Relaxed surfaces of LiTaTeO6 (P42nm)

Miller indices refer to the conventional cell with roughly a = 4.7 Å, c = 9.0 Å. A slab's termination, or an adsorbate's site, needn't be the most stable one. Unless it was free, the lattice is the bulk crystal's, which may come from another functional.

A (110) slab (8 Li, 48 O, 8 Ta and 8 Te atoms), relaxed in r2SCAN:
72
Lattice="6.6715 0 0 0 9.0229 0 0 0 27.7254" pbc="T T F"
O 0 6.105 7.302
O 0 2.766 7.411
O 0 8.983 7.48
Li 0 4.442 8.155
Ta 0 7.345 8.537
Te 0 1.484 8.667
O 2.018 1.621 8.739
O 4.653 1.621 8.739
O 2.123 4.534 8.725
O 4.549 4.534 8.725
O 2.075 7.353 8.687
O 4.596 7.353 8.687
Te 3.336 5.999 8.993
Li 3.336 8.985 9.028
Ta 3.336 2.897 9.099
O 0 0.113 9.959
O 0 2.816 10.169
O 0 6.163 10.168
O 3.336 6.088 10.847
O 3.336 2.931 10.947
O 3.336 0.092 11.059
Li 0 0.009 11.927
Ta 0 2.973 12.052
O 1.23 4.586 12.139
O 5.442 4.586 12.139
Te 0 6.068 12.05
O 1.356 7.42 12.133
O 5.315 7.42 12.133
O 1.428 1.646 12.215
O 5.243 1.646 12.215
Te 3.336 1.526 12.344
Ta 3.336 7.48 12.289
Li 3.336 4.526 12.397
O 3.336 0.027 13.53
O 3.336 2.93 13.587
O 3.336 6.195 13.694
O 0 6.195 14.031
O 0 2.93 14.138
O 0 0.027 14.196
Li 0 4.526 15.328
Te 0 1.526 15.382
Ta 0 7.48 15.437
O 1.907 1.646 15.51
O 4.764 1.646 15.51
O 2.106 4.586 15.587
O 4.565 4.586 15.587
O 1.98 7.42 15.592
O 4.692 7.42 15.592
Ta 3.336 2.973 15.673
Te 3.336 6.068 15.675
Li 3.336 0.009 15.798
O 0 0.092 16.666
O 0 2.931 16.778
O 0 6.088 16.879
O 3.336 2.816 17.556
O 3.336 6.163 17.557
O 3.336 0.113 17.766
Ta 0 2.897 18.627
Te 0 5.999 18.732
Li 0 8.985 18.698
O 1.317 1.621 18.986
O 5.354 1.621 18.986
O 1.213 4.534 19.001
O 5.459 4.534 19.001
O 1.261 7.353 19.039
O 5.411 7.353 19.039
Te 3.336 1.484 19.058
Ta 3.336 7.345 19.188
Li 3.336 4.442 19.571
O 3.336 8.983 20.245
O 3.336 2.766 20.314
O 3.336 6.105 20.424

A (100) slab (6 Li, 36 O, 6 Ta and 6 Te atoms), relaxed in r2SCAN:
54
Lattice="4.7175 0 0 0 9.0229 0 0 0 28.6864" pbc="T T F"
O 1.874 2.71 7.238
O 1.643 6.248 7.307
O 1.489 0.015 7.611
Li 1.533 4.462 7.86
Te 2.372 1.488 8.46
Ta 2.175 7.419 8.504
O 3.491 0.06 9.033
O 3.558 2.762 9.28
O 3.469 6.189 9.323
O 1.172 1.63 9.907
O 0.867 4.58 9.925
O 0.953 7.427 9.949
Ta 0.013 2.953 10.789
Te 4.644 6.028 10.792
Li 4.679 9.021 10.805
O 3.786 4.54 11.633
O 3.692 7.405 11.705
O 3.683 1.634 11.763
O 1.278 6.134 12.183
O 1.443 0.05 12.313
O 1.38 2.899 12.262
Te 2.341 1.525 13.158
Li 2.321 4.486 13.173
Ta 2.315 7.447 13.162
O 3.218 0.042 14.006
O 3.3 2.887 14.088
O 3.357 6.138 14.128
O 0.998 1.627 14.559
O 0.941 7.399 14.598
O 0.859 4.554 14.68
Ta 4.673 2.936 15.525
Te 4.699 6.037 15.529
Li 4.68 8.997 15.513
O 3.801 4.561 16.373
O 3.739 7.41 16.424
O 3.637 1.623 16.503
O 1.324 6.146 16.923
O 1.333 2.894 16.981
O 1.427 0.028 17.054
Te 2.286 1.516 17.894
Li 2.32 4.509 17.881
Ta 2.372 7.465 17.897
O 3.312 2.916 18.737
O 3.225 0.069 18.761
O 3.531 6.142 18.779
O 1.11 1.678 19.363
O 1.199 7.274 19.407
O 1.132 4.572 19.653
Ta 4.534 2.907 20.182
Te 0.013 6 20.226
Li 3.891 8.973 20.826
O 3.848 4.527 21.076
O 4.001 1.736 21.38
O 4.233 7.221 21.448

A (210) slab (10 Li, 60 O, 10 Ta and 10 Te atoms), relaxed in r2SCAN with the first 36 atoms held:
90
Lattice="9.0229 0 0 0 10.5485 0 0 0 26.1761" pbc="T T F"
Te 1.519 1.055 11.06
Li 4.486 1.055 11.06
Ta 7.449 1.055 11.06
O 1.615 2.883 11.669
O 7.394 2.953 11.693
O 4.552 3.054 11.726
O 6.127 7.83 11.833
O 2.882 7.806 11.903
O 0.041 7.773 12.004
Ta 2.938 4.219 12.115
Te 6.03 4.219 12.115
Li 8.997 4.219 12.115
O 0.041 0.666 12.226
O 2.882 0.633 12.327
O 6.127 0.609 12.397
O 4.552 5.385 12.504
O 7.394 5.486 12.537
O 1.615 5.556 12.561
Te 1.519 7.384 13.17
Li 4.486 7.384 13.17
Ta 7.449 7.384 13.17
O 1.615 9.212 13.779
O 7.394 9.282 13.803
O 4.552 9.383 13.836
O 6.127 3.61 13.943
O 2.882 3.587 14.013
O 0.041 3.553 14.114
Ta 2.938 0 14.225
Te 6.03 0 14.225
Li 8.997 0 14.225
O 0.041 6.995 14.335
O 2.882 6.962 14.436
O 6.127 6.938 14.507
O 4.552 1.166 14.613
O 7.394 1.267 14.647
O 1.615 1.337 14.67
O 7.253 1.039 6.942
O 1.754 0.96 7.083
Li 4.388 5.197 7.37
O 4.56 3.201 7.494
O 6.106 5.774 7.533
Li 9.005 1.799 7.588
O 4.546 0.762 7.731
O 8.95 5.601 7.733
O 2.699 5.779 7.667
Te 6.013 1.979 7.845
Ta 2.915 1.928 7.967
O 7.289 3.342 8.19
O 1.641 3.361 8.231
Ta 7.295 5.249 8.72
Te 1.462 5.193 8.845
O 7.336 7.349 9.394
O 1.527 7.289 9.456
O 4.505 7.376 9.467
O 6.154 1.526 9.712
O 2.916 1.443 9.834
O 0.048 1.362 9.867
Li 8.948 8.322 10.023
O 0.068 4.946 10.105
Ta 2.878 8.313 10.096
Te 5.994 8.428 10.056
O 2.764 4.877 10.294
O 6.158 4.864 10.325
O 4.57 9.664 10.294
O 7.357 9.723 10.294
O 1.678 9.782 10.344
Te 1.459 3.132 15.308
Ta 7.302 3.043 15.441
Li 4.373 2.976 15.564
O 4.472 5.137 15.97
O 6.213 9.9 16.026
O 1.511 5.154 16.106
O 2.812 9.859 16.063
O 7.322 5.083 16.187
Li 8.914 6.196 16.202
Ta 2.891 6.336 16.195
Te 5.958 6.312 16.269
O 0.056 10.097 16.33
O 8.957 2.802 16.477
O 6.023 2.677 16.608
O 2.73 2.846 16.572
O 4.572 7.318 17.053
O 7.27 7.439 17.077
O 1.825 7.641 17.105
Te 1.522 9.534 17.427
Ta 7.402 9.359 17.455
Li 4.499 10.505 18.319
O 0.028 9.079 18.542
O 6.31 9.933 18.706
O 2.624 10.152 18.703

A (001) slab (4 Li, 24 O, 4 Ta and 4 Te atoms), relaxed in r2SCAN with the first 21 atoms held:
36
Lattice="4.7175 0 0 0 4.7175 0 0 0 32.9458" pbc="T T F"
Li 2.359 2.359 11.895
O 3.849 0.869 11.961
O 0.869 3.849 11.961
Te 0 0 13.44
O 1.362 1.362 13.536
O 3.355 3.355 13.536
O 3.773 0.944 14.803
O 0.944 3.773 14.803
Ta 2.359 2.359 14.859
Li 0 0 16.407
O 1.49 1.49 16.473
O 3.228 3.228 16.473
O 3.721 0.996 18.048
Te 2.359 2.359 17.951
O 0.996 3.721 18.048
O 1.415 1.415 19.315
O 3.303 3.303 19.315
Ta 0 0 19.37
Li 2.359 2.359 20.918
O 3.849 0.869 20.984
O 0.869 3.849 20.984
O 2.366 2.366 7.167
Te 2.36 2.36 8.939
O 3.716 1.002 9.067
O 1.002 3.716 9.067
Ta 0.001 0.001 10.295
O 1.414 1.414 10.281
O 3.304 3.304 10.284
Te 4.697 4.697 22.444
O 1.37 1.37 22.476
O 3.369 3.369 22.62
Ta 2.269 2.269 23.824
O 3.845 0.981 23.883
O 0.981 3.845 23.883
Li 0.456 0.456 25.288
O 1.786 1.786 25.484
